Relaxed structures from a DFT study of a regular O atom near the interface of amorphous Al2O3 on bixbyite In2O3(001)

They can include metastable forms and reference structures, such as a clean host or a free molecule. Learned potentials proposed many of the starting structures, and made any amorphous part.

A reaction's end (Al44HIn48O138, charge +1), relaxed in r2SCAN:
231
Lattice="10.1571 0 0 0 10.1571 0 0 0 26.5713" pbc="T T T"
O 6.499 4.04 0.113
O 1.968 4.528 0.269
O 3.883 9.478 0.344
In 2.679 7.778 0.942
In 7.88 2.702 1.106
In 0.086 4.969 1.073
In 7.601 7.762 1.131
In 0.213 9.84 1.055
In 5.294 0.582 1.24
In 2.707 2.794 1.228
In 5.346 5.439 1.246
O 9.315 1.25 2.088
O 1.196 6.447 2.133
O 6.31 9.105 2.127
O 4.201 4.042 2.223
O 4.005 6.8 2.327
O 1.717 9.177 2.403
O 3.662 1.346 2.54
O 8.737 4.144 2.474
O 6.788 6.349 2.516
O 9.07 8.669 2.459
O 6.503 1.753 2.616
O 1.369 3.64 2.675
In 7.823 0.132 3.311
In 2.651 5.256 3.301
In 0.474 7.772 3.636
In 9.968 2.686 3.67
In 5.51 7.773 3.655
In 4.912 2.686 3.752
In 2.654 0.166 3.978
In 7.784 5.237 4.047
O 3.996 8.738 4.749
O 1.337 1.712 4.824
O 6.431 3.692 4.824
O 9.096 6.825 4.794
O 6.78 9.21 4.85
O 8.728 1.283 4.864
O 3.647 4.152 4.899
O 1.722 6.365 4.872
O 6.308 6.453 5.23
O 1.237 9.122 5.2
O 4.09 1.35 5.275
O 9.194 4.043 5.255
In 0.138 0.506 6.206
In 2.671 2.719 6.208
In 7.761 2.709 6.216
In 5.206 4.915 6.224
In 0.145 5.602 6.202
In 2.66 7.791 6.194
In 7.742 7.796 6.195
In 5.217 9.979 6.195
O 6.317 1.378 7.2
O 1.25 4.064 7.191
O 4.086 6.454 7.188
O 9.167 9.138 7.172
O 8.718 6.378 7.545
O 3.626 9.218 7.534
O 1.695 1.299 7.574
O 9.087 1.742 7.639
O 6.78 4.138 7.558
O 1.327 6.836 7.638
O 6.398 8.768 7.623
O 4.003 3.679 7.669
In 7.73 0.189 8.393
In 2.665 5.262 8.409
In 0.467 2.726 8.732
In 4.844 7.805 8.73
In 9.937 7.803 8.736
In 5.551 2.727 8.764
In 2.655 0.173 9.08
In 7.75 5.269 9.075
O 6.391 6.842 9.828
O 3.995 1.746 9.917
O 9.091 3.683 9.87
O 1.308 8.776 9.884
O 8.706 9.25 9.922
O 6.765 1.3 9.989
O 1.679 4.157 9.961
O 3.616 6.386 9.961
O 1.218 1.385 10.335
O 6.343 4.086 10.305
O 9.175 6.464 10.322
O 4.072 9.161 10.307
In 7.702 7.84 11.227
In 5.165 0.55 11.301
In 2.634 2.712 11.281
In 7.755 2.745 11.279
In 0.119 4.904 11.277
In 5.227 5.615 11.273
In 2.668 7.827 11.277
In 0.102 10.024 11.284
O 4.088 4.026 12.159
O 6.268 9.202 12.238
O 1.216 6.439 12.341
O 9.151 1.402 12.389
O 8.722 4.15 12.642
O 6.804 6.439 12.581
O 9.077 8.788 12.617
O 1.663 9.195 12.65
O 1.347 3.66 12.738
O 4.023 6.88 12.679
O 3.55 1.229 12.783
O 6.421 1.969 12.778
In 7.685 0.134 13.414
In 2.718 5.284 13.377
In 4.673 2.624 13.848
In 0.406 7.786 13.77
In 10 2.757 13.918
In 5.513 7.749 13.919
In 7.986 5.478 14.093
H 6.873 3.188 14.181
In 2.529 0.022 14.299
O 3.855 4.25 14.803
O 8.948 7.104 14.893
O 6.948 8.987 14.902
O 4.143 9.002 15.008
O 1.039 1.414 15.08
O 6.922 3.441 15.134
O 8.677 1.039 15.232
O 5.722 1.259 15.24
O 6.163 6.033 15.158
O 2.184 6.281 15.248
O 9.415 4.286 15.261
O 1.107 8.9 15.454
Al 7.238 1.775 15.888
Al 7.998 8.139 15.982
Al 4.742 0.09 16.113
Al 10.152 0.155 16.12
O 3.309 1.131 16.231
Al 6.08 4.705 16.246
Al 3.079 4.918 16.283
O 1.623 3.857 16.388
Al 1.909 2.084 16.736
Al 0.089 4.78 16.714
Al 1.704 7.293 16.673
O 9.139 9.07 16.977
O 4.687 4.043 17.094
O 0.143 6.501 17.199
O 7.042 7.553 17.323
O 7.495 4.827 17.369
O 0.636 1.071 17.546
O 7.315 2.011 17.601
O 2.885 6.098 17.636
O 5.599 9.873 17.579
O 1.491 8.496 18.021
O 9.791 3.914 18.29
O 2.471 2.775 18.448
Al 8.033 3.437 18.427
Al 7.609 6.288 18.384
Al 9.898 8.115 18.387
Al 4.198 3.182 18.559
Al 5.864 8.255 18.584
Al 6.506 0.773 18.765
O 4.152 7.985 18.977
Al 0.765 0.692 19.291
O 5.012 1.781 19.37
Al 1.117 3.578 19.356
Al 3.365 6.201 19.406
O 6.221 6.556 19.374
O 8.91 6.929 19.438
Al 2.615 8.709 19.367
O 4.308 4.548 19.648
O 6.838 9.359 19.601
O 9.766 9.512 19.63
O 6.954 3.885 19.715
O 2.469 0.266 19.762
O 7.716 1.409 20.056
O 0.307 2.19 20.167
O 1.9 4.876 20.24
O 2.11 7.313 20.297
Al 5.961 5.299 20.593
Al 8.255 9.813 20.677
Al 3.943 1.005 20.781
Al 6.517 2.554 20.932
O 4.307 6.258 21.202
Al 8.584 6.769 21.257
Al 3.714 4.231 21.42
O 3.115 2.475 21.503
Al 9.296 2.26 21.589
Al 1.678 6.157 21.646
O 5.55 1.216 21.734
O 7.324 5.665 21.725
O 5.47 3.933 21.782
O 7.918 8.356 21.802
O 3.75 9.49 21.765
O 9.196 0.528 22.022
O 10.068 6.104 21.999
O 7.786 2.943 22.11
Al 4.009 7.713 22.194
O 0.177 3.388 22.511
O 2.519 4.675 22.684
Al 1.856 2.857 22.826
O 1.513 0.974 22.94
O 2.417 7.35 22.859
Al 6.956 4.231 23.091
Al 2.951 10.146 23.202
Al 6.962 8.289 23.348
Al 0.03 0.073 23.408
Al 9.97 4.951 23.41
Al 5.747 1.181 23.482
O 5.236 7.739 23.485
O 0.124 8.565 23.949
O 6.922 10.02 23.975
O 4.124 0.917 24.119
O 6.178 2.731 24.159
O 8.445 4.665 24.172
O 6.136 5.393 24.162
O 7.964 7.366 24.438
Al 1.768 7.705 24.538
O 1.685 3.155 24.604
O 0.872 5.874 24.558
O 2.504 9.354 24.657
O 9.512 1.06 24.779
Al 4.846 6.363 24.887
Al 2.346 4.88 25.158
O 4.127 4.592 25.31
Al 7.499 5.787 25.269
Al 7.942 0.359 25.372
O 3.148 6.814 25.443
Al 9.461 7.77 25.394
Al 0.486 2.259 25.572
Al 5.286 3.275 25.573
Al 3.24 0.479 25.748
O 6.032 6.741 26.284
O 0.888 8.075 26.321
O 8.623 9.151 26.301
O 4.234 2.015 26.428
O 1.606 1.176 26.526
O 6.955 1.181 26.51
O 8.802 6.341 26.545
O 9.604 3.232 26.554

A reaction's end (Al44HIn48O138, charge +1), relaxed in r2SCAN:
231
Lattice="10.1571 0 0 0 10.1571 0 0 0 26.5713" pbc="T T T"
O 6.493 4.04 0.117
O 1.966 4.531 0.267
O 3.881 9.485 0.34
In 2.68 7.781 0.936
In 7.878 2.705 1.105
In 0.083 4.974 1.065
In 7.599 7.765 1.129
In 0.213 9.843 1.052
In 5.293 0.584 1.236
In 2.705 2.796 1.224
In 5.345 5.442 1.242
O 9.315 1.251 2.09
O 1.197 6.447 2.13
O 6.308 9.107 2.129
O 4.203 4.043 2.222
O 4.004 6.802 2.325
O 1.718 9.177 2.402
O 3.663 1.347 2.54
O 8.741 4.143 2.475
O 6.79 6.348 2.516
O 9.07 8.67 2.46
O 6.507 1.751 2.617
O 1.373 3.638 2.676
In 7.824 0.131 3.31
In 2.654 5.254 3.294
In 0.476 7.769 3.631
In 4.918 2.684 3.747
In 9.973 2.682 3.668
In 5.514 7.768 3.652
In 2.661 0.159 3.974
In 7.788 5.23 4.046
O 1.343 1.704 4.823
O 6.441 3.679 4.828
O 9.104 6.816 4.792
O 4.001 8.732 4.75
O 8.734 1.276 4.87
O 3.655 4.147 4.896
O 1.727 6.358 4.869
O 6.786 9.206 4.852
O 6.314 6.446 5.229
O 1.243 9.113 5.2
O 4.103 1.342 5.275
O 9.201 4.034 5.258
In 0.142 0.495 6.203
In 2.683 2.711 6.197
In 7.774 2.699 6.226
In 5.215 4.902 6.219
In 0.156 5.591 6.199
In 2.666 7.779 6.192
In 7.752 7.789 6.187
In 5.225 9.97 6.198
O 6.331 1.362 7.219
O 1.268 4.053 7.188
O 4.093 6.437 7.184
O 9.176 9.126 7.175
O 8.726 6.372 7.539
O 3.637 9.2 7.533
O 1.711 1.281 7.564
O 6.788 4.129 7.557
O 1.336 6.821 7.64
O 6.407 8.751 7.625
O 9.1 1.725 7.657
O 4.014 3.663 7.667
In 7.742 0.162 8.401
In 2.678 5.246 8.411
In 0.516 2.705 8.727
In 4.858 7.773 8.722
In 9.943 7.787 8.738
In 5.557 2.718 8.766
In 2.655 0.15 9.071
In 7.755 5.275 9.065
O 9.143 3.699 9.814
O 6.406 6.836 9.846
O 4.007 1.721 9.914
O 1.319 8.753 9.879
O 8.716 9.229 9.937
O 6.758 1.269 10.017
O 1.717 4.131 9.972
O 3.638 6.358 9.963
O 6.383 4.061 10.299
O 9.184 6.447 10.323
O 4.069 9.118 10.289
O 1.253 1.366 10.35
In 7.867 2.706 11.162
In 5.132 0.479 11.27
In 2.682 2.699 11.314
In 0.141 4.893 11.279
In 5.251 5.593 11.287
In 2.671 7.797 11.277
In 7.725 7.811 11.262
In 0.135 9.987 11.293
O 4.135 4.018 12.198
O 1.23 6.428 12.323
O 6.31 9.25 12.252
O 9.167 1.361 12.363
O 8.736 4.109 12.618
O 6.796 6.415 12.604
O 9.121 8.743 12.634
O 1.359 3.645 12.736
O 4.032 6.883 12.679
O 1.695 9.18 12.653
O 3.686 1.261 12.809
O 6.567 2.088 12.799
H 7.014 2.701 13.411
In 2.72 5.289 13.369
In 7.763 0.074 13.465
In 0.426 7.72 13.818
In 10.005 2.744 13.916
In 4.749 2.7 13.978
In 5.505 7.739 13.953
In 7.879 5.342 14.137
In 2.553 0.036 14.283
O 3.771 4.282 14.823
O 8.924 6.999 14.871
O 6.981 8.943 14.896
O 4.149 9.024 15.013
O 1.061 1.412 15.062
O 6.714 3.543 15.085
O 8.676 1.125 15.203
O 5.803 1.212 15.173
O 6.11 6.12 15.238
O 2.107 6.318 15.229
O 9.333 4.187 15.309
O 1.103 8.919 15.447
Al 7.239 1.972 15.812
Al 8.011 8.07 15.973
Al 4.777 0.123 16.09
Al 10.146 0.175 16.105
O 3.363 1.215 16.184
Al 6.054 4.733 16.272
Al 3.032 4.945 16.299
O 1.579 3.88 16.398
Al 1.918 2.108 16.721
Al 0.03 4.78 16.722
Al 1.664 7.312 16.679
O 9.137 9.073 16.935
O 4.635 4.09 17.106
O 0.101 6.512 17.197
O 7.485 4.865 17.393
O 7.063 7.587 17.36
O 0.649 1.083 17.526
O 7.291 2.053 17.56
O 2.842 6.132 17.634
O 5.572 9.892 17.581
O 1.462 8.513 18.027
O 9.765 3.927 18.31
O 2.458 2.79 18.444
Al 8.005 3.453 18.433
Al 7.6 6.31 18.415
Al 9.866 8.143 18.382
Al 4.181 3.208 18.562
Al 5.854 8.283 18.587
Al 6.502 0.807 18.728
O 4.138 7.995 18.973
Al 0.762 0.711 19.276
O 5.006 1.809 19.367
Al 1.101 3.595 19.352
Al 3.35 6.222 19.404
O 6.21 6.591 19.398
Al 2.602 8.722 19.362
O 8.907 6.955 19.457
O 6.819 9.402 19.6
O 9.742 9.546 19.611
O 6.927 3.915 19.718
O 4.287 4.572 19.654
O 2.464 0.279 19.754
O 7.716 1.453 20.024
O 0.308 2.2 20.165
O 1.882 4.891 20.243
O 2.1 7.331 20.3
Al 5.946 5.324 20.604
Al 8.237 9.841 20.665
Al 3.941 1.02 20.774
Al 6.502 2.575 20.921
O 4.293 6.273 21.211
Al 8.575 6.79 21.267
Al 3.703 4.248 21.424
O 3.109 2.487 21.503
Al 9.285 2.279 21.575
Al 1.666 6.173 21.645
O 5.549 1.23 21.727
O 7.315 5.684 21.736
O 5.457 3.95 21.788
O 7.905 8.379 21.799
O 3.744 9.505 21.764
O 9.178 0.547 22.013
O 10.059 6.121 22.007
O 7.775 2.959 22.099
Al 3.998 7.729 22.196
O 0.166 3.4 22.507
O 2.507 4.687 22.689
Al 1.844 2.867 22.819
O 1.5 0.984 22.936
O 2.407 7.363 22.86
Al 6.949 4.243 23.088
Al 2.941 0.005 23.197
Al 6.952 8.302 23.345
Al 0.014 0.086 23.397
Al 9.965 4.962 23.409
Al 5.741 1.194 23.475
O 5.228 7.75 23.488
O 0.117 8.581 23.947
O 6.912 10.031 23.976
O 4.117 0.932 24.114
O 6.176 2.74 24.158
O 8.44 4.674 24.172
O 6.13 5.401 24.166
O 7.958 7.379 24.434
Al 1.763 7.718 24.537
O 1.676 3.161 24.6
O 0.864 5.884 24.563
O 2.501 9.365 24.654
O 9.503 1.068 24.776
Al 4.841 6.374 24.886
Al 2.339 4.884 25.152
O 4.121 4.601 25.31
Al 7.496 5.8 25.263
Al 7.936 0.365 25.37
O 3.144 6.825 25.444
Al 9.456 7.781 25.389
Al 0.48 2.263 25.568
Al 5.281 3.284 25.57
Al 3.239 0.486 25.743
O 6.03 6.75 26.285
O 0.884 8.086 26.32
O 8.618 9.159 26.302
O 4.232 2.021 26.427
O 1.602 1.183 26.525
O 6.953 1.184 26.513
O 8.798 6.349 26.541
O 9.601 3.235 26.554

A reaction's end (Al44HIn48O138, charge +1), relaxed in r2SCAN:
231
Lattice="10.1571 0 0 0 10.1571 0 0 0 26.5713" pbc="T T T"
O 6.503 4.04 0.112
O 1.967 4.531 0.257
O 3.881 9.476 0.339
In 2.677 7.775 0.94
In 7.878 2.7 1.108
In 0.087 4.967 1.067
In 7.599 7.76 1.129
In 0.212 9.838 1.054
In 5.29 0.579 1.239
In 2.706 2.798 1.22
In 5.343 5.437 1.241
O 9.313 1.247 2.085
O 1.195 6.445 2.13
O 6.308 9.103 2.122
O 4.2 4.041 2.221
O 4.003 6.798 2.322
O 1.716 9.174 2.401
O 3.658 1.346 2.535
O 8.738 4.143 2.472
O 6.786 6.346 2.513
O 9.069 8.667 2.456
O 6.501 1.75 2.616
O 1.368 3.64 2.668
In 7.822 0.129 3.309
In 2.65 5.253 3.298
In 0.471 7.769 3.634
In 9.97 2.683 3.666
In 5.509 7.769 3.65
In 4.909 2.684 3.75
In 2.652 0.165 3.973
In 7.782 5.233 4.043
O 3.994 8.734 4.743
O 1.336 1.712 4.823
O 6.43 3.691 4.82
O 9.095 6.82 4.792
O 6.781 9.202 4.842
O 8.731 1.278 4.861
O 3.644 4.148 4.898
O 1.719 6.361 4.868
O 9.195 4.039 5.249
O 6.306 6.449 5.227
O 1.236 9.119 5.196
O 4.083 1.346 5.269
In 0.14 0.505 6.205
In 2.669 2.715 6.208
In 7.764 2.706 6.21
In 5.205 4.911 6.222
In 0.145 5.595 6.199
In 2.656 7.787 6.19
In 7.74 7.789 6.191
In 5.216 9.976 6.183
O 6.32 1.375 7.17
O 1.245 4.056 7.2
O 4.079 6.448 7.182
O 9.169 9.131 7.166
O 8.718 6.369 7.546
O 3.621 9.218 7.526
O 1.696 1.294 7.576
O 9.095 1.745 7.639
O 6.783 4.13 7.554
O 1.323 6.828 7.633
O 6.396 8.766 7.61
O 4.005 3.675 7.667
In 7.734 0.182 8.374
In 2.658 5.251 8.407
In 4.836 7.81 8.714
In 9.933 7.789 8.733
In 0.477 2.712 8.751
In 5.554 2.711 8.752
In 2.658 0.172 9.082
In 7.752 5.255 9.074
O 6.382 6.832 9.794
O 6.771 1.287 9.939
O 3.996 1.744 9.914
O 9.1 3.672 9.899
O 3.594 6.397 9.945
O 1.304 8.761 9.877
O 8.704 9.233 9.914
O 1.692 4.141 9.979
O 6.352 4.074 10.305
O 9.164 6.446 10.333
O 4.064 9.157 10.304
O 1.229 1.369 10.352
In 5.188 5.616 11.216
In 7.683 7.837 11.206
In 5.168 0.543 11.298
In 2.656 2.689 11.317
In 7.753 2.716 11.267
In 0.127 4.894 11.292
In 2.656 7.829 11.283
In 0.102 9.988 11.277
O 4.112 4.04 12.152
O 6.251 9.156 12.225
O 9.147 1.36 12.35
O 1.214 6.424 12.349
O 6.724 6.432 12.519
O 6.405 1.83 12.647
O 9.063 8.755 12.625
O 8.749 4.112 12.716
O 3.996 6.883 12.673
O 1.652 9.193 12.657
O 3.593 1.295 12.829
O 1.337 3.647 12.754
In 7.658 0.115 13.411
In 2.729 5.271 13.381
In 4.88 2.714 13.827
In 0.376 7.747 13.783
In 10.005 2.65 13.856
In 5.468 7.775 13.908
In 7.764 5.427 13.989
In 2.549 0.056 14.276
O 3.841 4.225 14.798
O 8.912 6.924 14.876
O 6.98 8.931 14.872
O 4.138 9.03 15.014
O 1.05 1.408 15.084
O 8.672 1.096 15.194
O 5.747 1.252 15.205
O 6.913 3.553 15.173
O 6.095 6.087 15.2
O 2.182 6.282 15.249
O 1.1 8.89 15.435
O 9.436 4.086 15.47
H 8.489 3.906 15.632
Al 7.222 1.898 15.819
Al 8.002 8.052 15.952
Al 4.748 0.124 16.111
Al 10.14 0.157 16.107
O 3.317 1.141 16.274
Al 6.103 4.721 16.283
Al 3.114 4.932 16.28
O 1.647 3.877 16.419
Al 1.722 7.321 16.659
Al 1.917 2.09 16.752
Al 0.166 4.788 16.866
O 9.14 9.036 16.926
O 4.683 4.08 17.111
O 0.163 6.518 17.214
O 7.057 7.55 17.339
O 7.546 4.846 17.41
O 0.621 1.08 17.539
O 7.33 2.029 17.568
O 2.894 6.121 17.635
O 5.606 9.882 17.569
O 1.492 8.521 18.012
O 9.813 3.922 18.384
Al 7.612 6.3 18.421
Al 9.898 8.123 18.374
O 2.471 2.775 18.476
Al 8.038 3.419 18.473
Al 4.199 3.198 18.564
Al 5.874 8.278 18.575
Al 6.52 0.796 18.731
O 4.161 8.004 18.977
Al 0.768 0.687 19.282
O 5.021 1.796 19.367
Al 1.144 3.55 19.433
Al 3.407 6.233 19.4
O 6.216 6.577 19.393
O 8.922 6.942 19.449
Al 2.616 8.715 19.361
O 6.843 9.388 19.592
O 9.757 9.518 19.612
O 6.935 3.902 19.722
O 4.307 4.566 19.652
O 2.471 0.268 19.759
O 7.731 1.448 20.026
O 0.321 2.159 20.197
O 1.921 4.853 20.305
O 2.111 7.306 20.277
Al 5.956 5.311 20.608
Al 8.253 9.824 20.668
Al 3.947 1.012 20.776
Al 6.508 2.564 20.928
O 4.308 6.276 21.207
Al 8.587 6.779 21.265
Al 3.697 4.245 21.424
O 3.111 2.479 21.503
Al 9.295 2.26 21.601
Al 1.682 6.17 21.65
O 5.555 1.22 21.729
O 7.328 5.67 21.73
O 5.46 3.942 21.788
O 7.912 8.365 21.797
O 3.751 9.498 21.764
O 9.18 0.528 22.023
O 10.072 6.113 22.001
O 7.782 2.947 22.106
Al 4.013 7.726 22.202
O 0.181 3.397 22.51
O 2.538 4.678 22.732
Al 1.858 2.858 22.836
O 1.504 0.975 22.937
O 2.414 7.364 22.852
Al 6.952 4.231 23.093
Al 2.944 10.152 23.198
Al 6.962 8.293 23.347
Al 0.022 0.073 23.407
Al 9.968 4.958 23.41
Al 5.745 1.184 23.479
O 5.238 7.746 23.49
O 0.121 8.567 23.946
O 6.918 10.023 23.976
O 4.119 0.925 24.113
O 6.178 2.732 24.158
O 8.444 4.665 24.171
O 6.134 5.396 24.161
O 7.965 7.367 24.433
Al 1.766 7.708 24.537
O 1.682 3.145 24.61
O 0.867 5.88 24.558
O 2.502 9.358 24.653
O 9.507 1.06 24.778
Al 4.846 6.364 24.889
Al 2.35 4.878 25.14
O 4.133 4.595 25.327
Al 7.498 5.788 25.267
Al 7.938 0.359 25.373
O 3.148 6.815 25.432
Al 9.46 7.769 25.392
Al 0.481 2.255 25.576
Al 5.288 3.273 25.576
Al 3.238 0.479 25.746
O 6.034 6.743 26.283
O 0.889 8.077 26.317
O 8.621 9.15 26.299
O 4.233 2.013 26.426
O 1.603 1.173 26.527
O 6.951 1.181 26.51
O 8.801 6.342 26.542
O 9.6 3.23 26.553

A reaction's end (Al44HIn48O138, charge +1), relaxed in r2SCAN:
231
Lattice="10.1571 0 0 0 10.1571 0 0 0 26.5713" pbc="T T T"
O 6.495 4.042 0.114
O 1.965 4.536 0.266
O 3.88 9.483 0.339
In 2.678 7.779 0.935
In 7.877 2.703 1.103
In 0.082 4.974 1.063
In 7.598 7.763 1.127
In 0.211 9.839 1.051
In 5.292 0.582 1.235
In 2.704 2.797 1.22
In 5.341 5.439 1.239
O 9.312 1.246 2.087
O 1.194 6.444 2.133
O 6.307 9.104 2.126
O 4.202 4.04 2.22
O 4.002 6.798 2.323
O 1.716 9.173 2.401
O 3.661 1.344 2.534
O 8.742 4.139 2.471
O 6.789 6.343 2.512
O 9.07 8.664 2.462
O 6.506 1.747 2.617
O 1.373 3.635 2.674
In 7.823 0.124 3.309
In 2.652 5.251 3.295
In 0.475 7.765 3.635
In 5.514 7.761 3.647
In 4.914 2.678 3.745
In 9.973 2.676 3.662
In 2.66 0.154 3.969
In 7.788 5.222 4.039
O 4 8.722 4.747
O 1.339 1.699 4.818
O 6.439 3.676 4.82
O 9.105 6.804 4.798
O 6.79 9.188 4.846
O 8.739 1.266 4.867
O 3.651 4.143 4.893
O 1.727 6.353 4.875
O 6.315 6.434 5.223
O 1.248 9.108 5.2
O 4.092 1.333 5.266
O 9.2 4.027 5.254
In 0.148 0.491 6.201
In 2.676 2.704 6.191
In 7.772 2.689 6.212
In 5.219 4.895 6.213
In 0.154 5.582 6.203
In 2.667 7.776 6.196
In 7.748 7.766 6.186
In 5.219 9.955 6.183
O 6.331 1.348 7.162
O 1.26 4.043 7.194
O 4.105 6.437 7.184
O 9.181 9.111 7.159
O 3.64 9.195 7.539
O 1.712 1.271 7.566
O 4.015 3.655 7.645
O 6.793 4.11 7.557
O 8.727 6.354 7.563
O 1.335 6.812 7.644
O 6.403 8.724 7.611
O 9.098 1.727 7.66
In 7.742 0.128 8.358
In 2.701 5.246 8.391
In 0.509 2.686 8.731
In 5.537 2.683 8.736
In 4.859 7.783 8.743
In 9.944 7.785 8.74
In 2.671 0.155 9.085
In 7.742 5.244 9.084
O 6.735 1.204 9.898
O 3.996 1.73 9.928
O 9.151 3.674 9.926
O 1.755 4.11 9.937
O 6.405 6.81 9.857
O 1.321 8.747 9.887
O 8.711 9.199 9.926
O 3.631 6.37 9.962
O 1.237 1.357 10.345
O 6.367 4.023 10.292
O 9.177 6.421 10.344
O 4.082 9.147 10.311
In 7.787 2.566 11.114
In 0.242 4.935 11.172
In 5.154 0.527 11.335
In 2.647 2.668 11.339
In 5.247 5.581 11.288
In 2.694 7.825 11.294
In 7.708 7.804 11.282
In 0.12 9.977 11.296
O 4.08 4.035 12.169
O 6.262 9.143 12.244
O 9.17 1.363 12.35
O 1.222 6.444 12.331
O 6.415 1.84 12.622
O 6.812 6.376 12.633
O 9.086 8.767 12.643
O 1.193 3.692 12.684
O 4.028 6.865 12.683
O 1.685 9.188 12.667
O 3.583 1.312 12.843
O 8.328 3.884 12.837
H 7.592 3.378 13.241
In 7.662 0.133 13.43
In 2.701 5.286 13.384
In 0.409 7.765 13.814
In 4.876 2.73 13.869
In 5.487 7.765 13.944
In 9.972 2.704 13.966
In 2.549 0.066 14.302
In 7.838 5.452 14.274
O 3.74 4.217 14.802
O 8.918 7.084 14.917
O 6.954 8.989 14.901
O 4.139 9.038 15.012
O 1.056 1.427 15.093
O 6.699 3.576 15.106
O 5.77 1.239 15.19
O 8.665 1.167 15.195
O 2.107 6.312 15.234
O 9.37 4.273 15.277
O 6.031 6.143 15.28
O 1.093 8.933 15.458
Al 7.21 1.993 15.804
Al 7.993 8.162 15.997
Al 4.762 0.132 16.104
Al 10.146 0.196 16.124
O 3.328 1.165 16.262
Al 6.014 4.737 16.297
Al 3.033 4.934 16.287
O 1.575 3.88 16.419
Al 0.046 4.804 16.731
Al 1.672 7.322 16.682
Al 1.918 2.11 16.755
O 9.13 9.12 16.967
O 4.602 4.087 17.113
O 0.106 6.532 17.209
O 7.47 4.88 17.389
O 7.064 7.61 17.365
O 0.629 1.103 17.549
O 7.283 2.066 17.557
O 2.845 6.135 17.628
O 5.581 9.896 17.583
O 1.464 8.526 18.029
O 9.755 3.945 18.309
Al 7.997 3.465 18.43
Al 7.599 6.327 18.41
Al 9.872 8.153 18.392
O 2.444 2.795 18.471
Al 4.165 3.208 18.575
Al 5.85 8.295 18.592
Al 6.502 0.815 18.729
O 4.135 8.004 18.977
Al 0.756 0.722 19.293
O 5.003 1.815 19.374
Al 1.087 3.606 19.362
Al 3.348 6.231 19.4
O 6.204 6.596 19.392
Al 2.599 8.734 19.366
O 8.903 6.965 19.459
O 6.813 9.409 19.61
O 9.745 9.549 19.629
O 6.92 3.922 19.716
O 4.281 4.579 19.657
O 2.457 0.288 19.768
O 7.713 1.46 20.024
O 0.297 2.213 20.176
O 1.874 4.897 20.253
O 2.096 7.337 20.298
Al 5.941 5.33 20.601
Al 8.232 9.848 20.672
Al 3.938 1.026 20.78
Al 6.497 2.58 20.919
O 4.29 6.28 21.212
Al 8.571 6.797 21.268
Al 3.698 4.257 21.429
O 3.107 2.494 21.511
Al 9.28 2.287 21.585
Al 1.661 6.181 21.645
O 5.547 1.235 21.73
O 7.309 5.692 21.734
O 5.454 3.957 21.788
O 7.902 8.385 21.804
O 3.743 9.509 21.768
O 9.169 0.555 22.021
O 10.054 6.127 22.009
O 7.77 2.969 22.098
Al 3.996 7.734 22.199
O 0.163 3.405 22.518
O 2.506 4.694 22.699
Al 1.843 2.871 22.824
O 1.496 0.986 22.936
O 2.403 7.369 22.86
Al 6.942 4.249 23.086
Al 2.937 0.007 23.199
Al 6.949 8.304 23.348
Al 0.011 0.088 23.399
Al 9.959 4.968 23.411
Al 5.739 1.196 23.478
O 5.224 7.754 23.492
O 0.113 8.582 23.948
O 6.909 10.033 23.978
O 4.115 0.932 24.116
O 6.172 2.743 24.158
O 8.434 4.678 24.171
O 6.124 5.404 24.165
O 7.954 7.38 24.436
Al 1.759 7.72 24.537
O 1.68 3.16 24.605
O 0.859 5.888 24.565
O 2.496 9.368 24.655
O 9.502 1.067 24.78
Al 4.838 6.379 24.887
Al 2.339 4.887 25.15
O 4.121 4.604 25.319
Al 7.49 5.799 25.264
Al 7.935 0.364 25.371
O 3.14 6.827 25.442
Al 9.454 7.779 25.389
Al 0.481 2.263 25.569
Al 5.28 3.284 25.571
Al 3.237 0.486 25.744
O 6.027 6.751 26.286
O 0.882 8.085 26.321
O 8.616 9.157 26.303
O 4.232 2.021 26.427
O 1.602 1.182 26.527
O 6.95 1.184 26.512
O 8.796 6.348 26.541
O 9.6 3.235 26.553
